Relaxed structures from a DFT study of the hcp Ru(0001) / 7.2 C atoms per nm² / CsCl-type RuAl(110) junction

They can include metastable forms and reference structures, such as a clean host or a free molecule. Learned potentials proposed many of the starting structures, and made any amorphous part.

One of the parted halves (Al40C5Ru40), relaxed in r2SCAN with the first 32 atoms held:
85
Lattice="7.2308 0 0 2.4954 13.5277 0 0 0 33" pbc="T T F"
Al 2.431 0.161 23.937
Ru 4.847 1.006 23.937
Al 7.262 1.852 23.937
Ru 2.447 2.697 23.937
Al 4.863 3.543 23.937
Ru 7.278 4.388 23.937
Al 2.463 5.234 23.937
Ru 4.879 6.079 23.937
Al 7.294 6.925 23.937
Ru 2.479 7.77 23.937
Al 4.895 8.616 23.937
Ru 7.31 9.461 23.937
Al 2.495 10.307 23.937
Ru 4.911 11.152 23.937
Al 7.326 11.998 23.937
Ru 2.511 12.843 23.937
Al 6.047 0.161 26.069
Ru 1.232 1.006 26.069
Al 3.647 1.852 26.069
Ru 6.063 2.697 26.069
Al 1.247 3.543 26.069
Ru 3.663 4.388 26.069
Al 6.079 5.234 26.069
Ru 1.263 6.079 26.069
Al 3.679 6.925 26.069
Ru 6.095 7.77 26.069
Al 8.51 8.616 26.069
Ru 3.695 9.461 26.069
Al 6.111 10.307 26.069
Ru 8.526 11.152 26.069
Al 3.711 11.998 26.069
Ru 6.127 12.843 26.069
C 2.57 0.109 16.359
C 7.123 1.905 16.356
C 2.602 5.18 16.357
C 7.156 6.978 16.359
C 2.495 10.307 16.396
Ru 1.229 1 17.37
Ru 1.266 6.086 17.37
Al 6.029 0.154 17.528
Al 3.663 1.838 17.523
Ru 6.031 2.73 17.504
Al 1.248 3.543 17.541
Ru 3.695 4.357 17.505
Al 6.063 5.249 17.522
Al 3.697 6.932 17.528
Ru 6.069 7.799 17.523
Al 8.511 8.646 17.534
Ru 3.706 9.451 17.481
Al 6.111 10.307 17.525
Ru 8.516 11.164 17.481
Al 3.71 11.969 17.534
Ru 6.152 12.815 17.523
Ru 4.853 1.007 19.634
Ru 2.438 2.69 19.611
Ru 7.288 4.396 19.611
Ru 4.873 6.08 19.634
Ru 2.458 7.761 19.617
Ru 7.315 9.45 19.641
Ru 4.907 11.164 19.641
Ru 2.533 12.853 19.617
Al 2.456 0.164 19.74
Al 7.245 1.858 19.734
Al 2.48 5.228 19.734
Al 7.269 6.923 19.74
Al 2.495 10.307 19.688
Al 4.863 3.543 19.836
Al 4.88 8.631 19.813
Al 7.341 11.983 19.813
Al 6.054 0.158 21.795
Ru 1.234 1.009 21.816
Al 3.645 1.852 21.797
Ru 6.073 2.693 21.842
Al 1.247 3.543 21.788
Ru 3.653 4.393 21.842
Al 6.08 5.234 21.797
Ru 1.261 6.077 21.816
Al 3.672 6.927 21.795
Ru 6.095 7.766 21.84
Al 8.507 8.61 21.796
Ru 3.68 9.469 21.831
Al 6.11 10.307 21.802
Ru 8.541 11.144 21.831
Al 3.714 12.004 21.796
Ru 6.126 12.847 21.84

One of the parted halves (C3Ru75), relaxed in r2SCAN with the first 30 atoms held:
78
Lattice="7.2308 0 0 2.4954 13.5277 0 0 0 33" pbc="T T F"
Ru 4.129 0.6 6.5
Ru 6.705 1.501 6.5
Ru 2.051 2.403 6.5
Ru 4.628 3.305 6.5
Ru 7.204 4.207 6.5
Ru 2.55 5.109 6.5
Ru 5.127 6.011 6.5
Ru 7.703 6.913 6.5
Ru 3.049 7.814 6.5
Ru 5.626 8.716 6.5
Ru 8.202 9.618 6.5
Ru 3.548 10.52 6.5
Ru 6.125 11.422 6.5
Ru 8.702 12.324 6.5
Ru 4.047 13.226 6.5
Ru 7.23 0.002 8.614
Ru 2.576 0.903 8.614
Ru 5.153 1.805 8.614
Ru 7.729 2.707 8.614
Ru 3.075 3.609 8.614
Ru 5.652 4.511 8.614
Ru 8.228 5.413 8.614
Ru 3.574 6.315 8.614
Ru 6.151 7.216 8.614
Ru 8.727 8.118 8.614
Ru 4.073 9.02 8.614
Ru 6.65 9.922 8.614
Ru 9.227 10.824 8.614
Ru 4.572 11.726 8.614
Ru 7.149 12.628 8.614
Ru 4.129 0.602 10.717
Ru 6.706 1.497 10.732
Ru 2.053 2.4 10.732
Ru 4.626 3.308 10.717
Ru 7.204 4.208 10.708
Ru 2.551 5.112 10.717
Ru 5.128 6.006 10.733
Ru 7.706 6.91 10.733
Ru 3.048 7.817 10.716
Ru 5.626 8.718 10.708
Ru 8.203 9.621 10.717
Ru 3.55 10.516 10.732
Ru 6.128 11.419 10.733
Ru 8.7 12.327 10.717
Ru 4.047 13.227 10.708
Ru 7.726 2.716 12.826
Ru 6.147 7.225 12.826
Ru 4.569 11.734 12.826
Ru 2.58 0.894 12.866
Ru 5.152 1.813 12.869
Ru 3.07 3.614 12.868
Ru 5.655 4.501 12.868
Ru 1.001 5.403 12.866
Ru 3.574 6.323 12.869
Ru 8.723 8.124 12.869
Ru 4.076 9.01 12.867
Ru 6.654 9.912 12.867
Ru 9.226 10.832 12.868
Ru 7.144 12.633 12.87
Ru 2.498 13.519 12.868
Ru 4.177 0.658 14.896
Ru 2.146 2.37 14.949
Ru 4.554 3.319 14.897
Ru 7.196 4.23 14.939
Ru 2.6 5.165 14.895
Ru 7.798 6.879 14.949
Ru 2.976 7.828 14.898
Ru 5.618 8.738 14.939
Ru 8.252 9.675 14.896
Ru 3.495 10.434 14.949
Ru 8.629 12.335 14.897
Ru 4.041 13.248 14.939
Ru 6.651 1.415 14.95
Ru 5.073 5.924 14.95
Ru 6.22 11.388 14.951
C 0.51 2.674 15.907
C 6.16 7.183 15.907
C 4.583 11.693 15.907

One of the parted halves (Al40C4Ru40), relaxed in r2SCAN with the first 32 atoms held:
84
Lattice="7.2308 0 0 2.4954 13.5277 0 0 0 33" pbc="T T F"
Al 2.431 0.161 23.937
Ru 4.847 1.006 23.937
Al 7.262 1.852 23.937
Ru 2.447 2.697 23.937
Al 4.863 3.543 23.937
Ru 7.278 4.388 23.937
Al 2.463 5.234 23.937
Ru 4.879 6.079 23.937
Al 7.294 6.925 23.937
Ru 2.479 7.77 23.937
Al 4.895 8.616 23.937
Ru 7.31 9.461 23.937
Al 2.495 10.307 23.937
Ru 4.911 11.152 23.937
Al 7.326 11.998 23.937
Ru 2.511 12.843 23.937
Al 6.047 0.161 26.069
Ru 1.232 1.006 26.069
Al 3.647 1.852 26.069
Ru 6.063 2.697 26.069
Al 1.247 3.543 26.069
Ru 3.663 4.388 26.069
Al 6.079 5.234 26.069
Ru 1.263 6.079 26.069
Al 3.679 6.925 26.069
Ru 6.095 7.77 26.069
Al 8.51 8.616 26.069
Ru 3.695 9.461 26.069
Al 6.111 10.307 26.069
Ru 8.526 11.152 26.069
Al 3.711 11.998 26.069
Ru 6.127 12.843 26.069
C 2.429 0.157 16.417
C 4.862 3.542 16.417
C 7.293 6.923 16.414
C 2.49 10.3 16.415
Al 6.044 0.161 17.531
Ru 1.216 1.012 17.498
Al 3.645 1.85 17.531
Ru 6.076 2.688 17.498
Al 1.247 3.54 17.532
Ru 3.649 4.396 17.498
Al 6.075 5.232 17.531
Ru 1.274 6.069 17.497
Al 3.677 6.924 17.532
Ru 6.08 7.777 17.497
Al 8.51 8.614 17.531
Ru 3.708 9.452 17.498
Al 6.111 10.305 17.532
Ru 8.511 11.161 17.497
Al 3.71 11.995 17.529
Ru 6.139 12.832 17.498
Ru 4.836 1.013 19.645
Ru 2.457 2.689 19.646
Ru 7.266 4.394 19.645
Ru 4.888 6.071 19.646
Ru 2.468 7.775 19.645
Ru 7.32 9.454 19.645
Ru 4.898 11.158 19.645
Ru 2.521 12.835 19.644
Al 2.431 0.16 19.698
Al 4.861 3.542 19.698
Al 7.293 6.924 19.698
Al 2.494 10.305 19.697
Al 7.262 1.851 19.792
Al 2.462 5.232 19.792
Al 4.894 8.614 19.793
Al 7.325 11.997 19.792
Al 6.045 0.159 21.799
Ru 1.238 1 21.831
Al 3.646 1.85 21.8
Ru 6.054 2.701 21.831
Al 1.246 3.541 21.799
Ru 3.67 4.382 21.831
Al 6.079 5.232 21.799
Ru 1.255 6.083 21.831
Al 3.679 6.924 21.799
Ru 6.101 7.764 21.831
Al 8.509 8.614 21.799
Ru 3.686 9.465 21.831
Al 6.109 10.305 21.799
Ru 8.532 11.145 21.831
Al 3.709 11.996 21.8
Ru 6.118 12.847 21.831

One of the parted halves (C4Ru75), relaxed in r2SCAN with the first 30 atoms held:
79
Lattice="7.2308 0 0 2.4954 13.5277 0 0 0 33" pbc="T T F"
Ru 4.129 0.6 6.5
Ru 6.705 1.501 6.5
Ru 2.051 2.403 6.5
Ru 4.628 3.305 6.5
Ru 7.204 4.207 6.5
Ru 2.55 5.109 6.5
Ru 5.127 6.011 6.5
Ru 7.703 6.913 6.5
Ru 3.049 7.814 6.5
Ru 5.626 8.716 6.5
Ru 8.202 9.618 6.5
Ru 3.548 10.52 6.5
Ru 6.125 11.422 6.5
Ru 8.702 12.324 6.5
Ru 4.047 13.226 6.5
Ru 7.23 0.002 8.614
Ru 2.576 0.903 8.614
Ru 5.153 1.805 8.614
Ru 7.729 2.707 8.614
Ru 3.075 3.609 8.614
Ru 5.652 4.511 8.614
Ru 8.228 5.413 8.614
Ru 3.574 6.315 8.614
Ru 6.151 7.216 8.614
Ru 8.727 8.118 8.614
Ru 4.073 9.02 8.614
Ru 6.65 9.922 8.614
Ru 9.227 10.824 8.614
Ru 4.572 11.726 8.614
Ru 7.149 12.628 8.614
Ru 4.129 0.604 10.72
Ru 6.707 1.494 10.697
Ru 2.054 2.407 10.737
Ru 4.631 3.303 10.713
Ru 7.21 4.214 10.731
Ru 2.549 5.106 10.693
Ru 5.131 6.017 10.732
Ru 7.703 6.911 10.712
Ru 3.056 7.821 10.731
Ru 5.625 8.716 10.694
Ru 8.203 9.625 10.734
Ru 3.549 10.522 10.714
Ru 6.128 11.426 10.72
Ru 8.703 12.33 10.721
Ru 4.047 13.225 10.735
Ru 2.58 0.907 12.834
Ru 5.655 4.518 12.826
Ru 8.728 8.122 12.823
Ru 0.008 0.003 12.885
Ru 5.16 1.807 12.869
Ru 7.718 2.701 12.865
Ru 3.079 3.619 12.86
Ru 1.002 5.414 12.861
Ru 3.565 6.313 12.871
Ru 6.152 7.22 12.869
Ru 4.082 9.013 12.859
Ru 6.641 9.914 12.872
Ru 9.219 10.839 12.86
Ru 4.569 11.732 12.852
Ru 7.149 12.626 12.87
Ru 4.25 0.608 14.947
Ru 6.671 1.448 14.893
Ru 2.03 2.526 14.942
Ru 4.605 3.282 14.942
Ru 7.283 4.201 14.949
Ru 2.509 5.069 14.882
Ru 7.677 6.882 14.941
Ru 3.132 7.798 14.949
Ru 5.586 8.664 14.887
Ru 8.18 9.705 14.949
Ru 3.509 10.458 14.93
Ru 6.216 11.373 14.942
Ru 8.651 12.343 14.915
Ru 5.101 6.1 14.95
Ru 4.033 13.242 15.038
C 2.651 1.049 15.928
C 5.66 4.538 15.918
C 1.504 8.144 15.912
C 4.584 11.611 15.937

One of the parted halves (Al40C3Ru40), relaxed in r2SCAN with the first 32 atoms held:
83
Lattice="7.2308 0 0 2.4954 13.5277 0 0 0 33" pbc="T T F"
Al 2.431 0.161 23.937
Ru 4.847 1.006 23.937
Al 7.262 1.852 23.937
Ru 2.447 2.697 23.937
Al 4.863 3.543 23.937
Ru 7.278 4.388 23.937
Al 2.463 5.234 23.937
Ru 4.879 6.079 23.937
Al 7.294 6.925 23.937
Ru 2.479 7.77 23.937
Al 4.895 8.616 23.937
Ru 7.31 9.461 23.937
Al 2.495 10.307 23.937
Ru 4.911 11.152 23.937
Al 7.326 11.998 23.937
Ru 2.511 12.843 23.937
Al 6.047 0.161 26.069
Ru 1.232 1.006 26.069
Al 3.647 1.852 26.069
Ru 6.063 2.697 26.069
Al 1.247 3.543 26.069
Ru 3.663 4.388 26.069
Al 6.079 5.234 26.069
Ru 1.263 6.079 26.069
Al 3.679 6.925 26.069
Ru 6.095 7.77 26.069
Al 8.51 8.616 26.069
Ru 3.695 9.461 26.069
Al 6.111 10.307 26.069
Ru 8.526 11.152 26.069
Al 3.711 11.998 26.069
Ru 6.127 12.843 26.069
C 7.259 1.86 16.42
C 2.465 5.232 16.417
C 2.494 10.309 16.417
Al 6.026 0.153 17.533
Ru 1.239 1.002 17.505
Al 3.647 1.824 17.547
Ru 6.043 2.709 17.506
Al 1.247 3.544 17.534
Ru 3.68 4.38 17.505
Al 6.077 5.264 17.548
Ru 1.253 6.087 17.503
Al 3.698 6.936 17.534
Al 8.486 8.607 17.536
Ru 3.706 9.461 17.511
Ru 8.513 11.156 17.51
Al 3.734 12.009 17.535
Ru 6.088 7.78 17.564
Al 6.11 10.307 17.565
Ru 6.132 12.834 17.564
Ru 2.441 2.711 19.65
Ru 7.284 4.376 19.649
Ru 2.474 7.775 19.647
Ru 2.515 12.84 19.647
Al 2.469 0.157 19.73
Ru 4.872 1.018 19.674
Al 7.269 1.842 19.698
Al 2.456 5.245 19.697
Ru 4.852 6.07 19.674
Al 7.255 6.929 19.73
Al 4.926 8.603 19.737
Ru 7.327 9.47 19.681
Al 2.494 10.308 19.701
Ru 4.892 11.146 19.68
Al 7.293 12.013 19.736
Al 4.862 3.544 19.802
Al 6.056 0.157 21.804
Ru 1.234 1.008 21.817
Al 3.646 1.857 21.803
Ru 6.072 2.689 21.836
Al 1.247 3.543 21.802
Ru 3.652 4.397 21.836
Al 6.078 5.228 21.802
Ru 1.259 6.078 21.817
Al 3.668 6.929 21.804
Ru 6.092 7.768 21.837
Al 8.515 8.614 21.807
Ru 3.693 9.463 21.821
Al 6.109 10.307 21.808
Ru 8.526 11.151 21.821
Al 3.704 12 21.806
Ru 6.128 12.846 21.836

One of the parted halves (C2Ru75), relaxed in r2SCAN with the first 30 atoms held:
77
Lattice="7.2308 0 0 2.4954 13.5277 0 0 0 33" pbc="T T F"
Ru 4.129 0.6 6.5
Ru 6.705 1.501 6.5
Ru 2.051 2.403 6.5
Ru 4.628 3.305 6.5
Ru 7.204 4.207 6.5
Ru 2.55 5.109 6.5
Ru 5.127 6.011 6.5
Ru 7.703 6.913 6.5
Ru 3.049 7.814 6.5
Ru 5.626 8.716 6.5
Ru 8.202 9.618 6.5
Ru 3.548 10.52 6.5
Ru 6.125 11.422 6.5
Ru 8.702 12.324 6.5
Ru 4.047 13.226 6.5
Ru 7.23 0.002 8.614
Ru 2.576 0.903 8.614
Ru 5.153 1.805 8.614
Ru 7.729 2.707 8.614
Ru 3.075 3.609 8.614
Ru 5.652 4.511 8.614
Ru 8.228 5.413 8.614
Ru 3.574 6.315 8.614
Ru 6.151 7.216 8.614
Ru 8.727 8.118 8.614
Ru 4.073 9.02 8.614
Ru 6.65 9.922 8.614
Ru 9.227 10.824 8.614
Ru 4.572 11.726 8.614
Ru 7.149 12.628 8.614
Ru 4.13 0.6 10.708
Ru 6.707 1.506 10.734
Ru 2.052 2.401 10.734
Ru 4.63 3.304 10.733
Ru 7.202 4.209 10.72
Ru 2.549 5.109 10.713
Ru 5.126 6.014 10.72
Ru 7.702 6.908 10.733
Ru 3.052 7.812 10.733
Ru 5.623 8.715 10.717
Ru 8.204 9.622 10.726
Ru 3.55 10.518 10.711
Ru 6.131 11.418 10.727
Ru 8.704 12.319 10.729
Ru 4.051 13.229 10.726
Ru 3.071 3.614 12.836
Ru 8.723 8.127 12.821
Ru 0.005 0.008 12.855
Ru 2.585 0.892 12.867
Ru 5.147 1.787 12.865
Ru 7.722 2.711 12.872
Ru 5.648 4.517 12.872
Ru 0.998 5.407 12.873
Ru 3.574 6.311 12.87
Ru 6.153 7.228 12.869
Ru 4.063 9.024 12.869
Ru 6.651 9.919 12.866
Ru 2.005 10.824 12.869
Ru 4.576 11.731 12.852
Ru 7.152 12.628 12.85
Ru 4.152 0.516 14.888
Ru 6.706 1.498 14.902
Ru 1.985 2.308 14.949
Ru 4.721 3.26 14.945
Ru 7.134 4.217 14.902
Ru 2.544 5.125 14.943
Ru 5.173 6.08 14.897
Ru 5.545 8.744 14.892
Ru 8.174 9.73 14.95
Ru 3.611 10.577 14.886
Ru 6.129 11.425 14.891
Ru 8.702 12.327 14.891
Ru 4.05 13.219 14.893
Ru 7.648 6.836 14.955
Ru 3.134 7.796 14.953
C 3.081 3.56 15.897
C 8.718 8.141 15.88

One of the parted halves (Al40C5Ru40), relaxed in r2SCAN with the first 32 atoms held:
85
Lattice="7.2308 0 0 2.4954 13.5277 0 0 0 33" pbc="T T F"
Al 2.431 0.161 23.937
Ru 4.847 1.006 23.937
Al 7.262 1.852 23.937
Ru 2.447 2.697 23.937
Al 4.863 3.543 23.937
Ru 7.278 4.388 23.937
Al 2.463 5.234 23.937
Ru 4.879 6.079 23.937
Al 7.294 6.925 23.937
Ru 2.479 7.77 23.937
Al 4.895 8.616 23.937
Ru 7.31 9.461 23.937
Al 2.495 10.307 23.937
Ru 4.911 11.152 23.937
Al 7.326 11.998 23.937
Ru 2.511 12.843 23.937
Al 6.047 0.161 26.069
Ru 1.232 1.006 26.069
Al 3.647 1.852 26.069
Ru 6.063 2.697 26.069
Al 1.247 3.543 26.069
Ru 3.663 4.388 26.069
Al 6.079 5.234 26.069
Ru 1.263 6.079 26.069
Al 3.679 6.925 26.069
Ru 6.095 7.77 26.069
Al 8.51 8.616 26.069
Ru 3.695 9.461 26.069
Al 6.111 10.307 26.069
Ru 8.526 11.152 26.069
Al 3.711 11.998 26.069
Ru 6.127 12.843 26.069
C 2.293 0.213 16.36
C 4.863 3.542 16.396
C 7.43 6.865 16.359
C 4.76 8.674 16.357
C 7.466 11.942 16.357
Ru 6.092 7.762 17.369
Ru 6.129 12.848 17.37
Al 6.064 0.166 17.528
Ru 1.206 1.034 17.524
Al 3.648 1.88 17.535
Ru 6.073 2.684 17.481
Al 1.248 3.541 17.526
Ru 3.652 4.398 17.481
Al 6.077 5.202 17.534
Ru 1.289 6.049 17.523
Al 3.661 6.916 17.528
Al 8.526 8.598 17.522
Ru 3.663 9.492 17.505
Al 6.11 10.304 17.54
Ru 8.559 11.118 17.505
Al 3.695 12.011 17.522
Ru 4.826 0.995 19.617
Ru 2.452 2.684 19.641
Ru 7.275 4.398 19.641
Ru 4.9 6.087 19.617
Ru 2.485 7.769 19.634
Ru 7.302 9.452 19.611
Ru 4.92 11.158 19.611
Ru 2.505 12.842 19.634
Al 2.407 0.157 19.74
Al 4.863 3.541 19.689
Al 7.319 6.926 19.739
Al 4.878 8.62 19.734
Al 7.344 11.99 19.734
Al 7.248 1.866 19.813
Al 2.478 5.217 19.813
Al 2.496 10.306 19.836
Al 6.04 0.162 21.795
Ru 1.232 1.002 21.84
Al 3.644 1.845 21.796
Ru 6.047 2.704 21.831
Al 1.247 3.542 21.803
Ru 3.679 4.38 21.831
Al 6.082 5.239 21.796
Ru 1.263 6.082 21.84
Al 3.686 6.921 21.795
Ru 6.097 7.772 21.816
Al 8.509 8.615 21.797
Ru 3.706 9.456 21.842
Al 6.11 10.306 21.788
Ru 8.516 11.156 21.842
Al 3.713 11.996 21.797
Ru 6.125 12.84 21.816
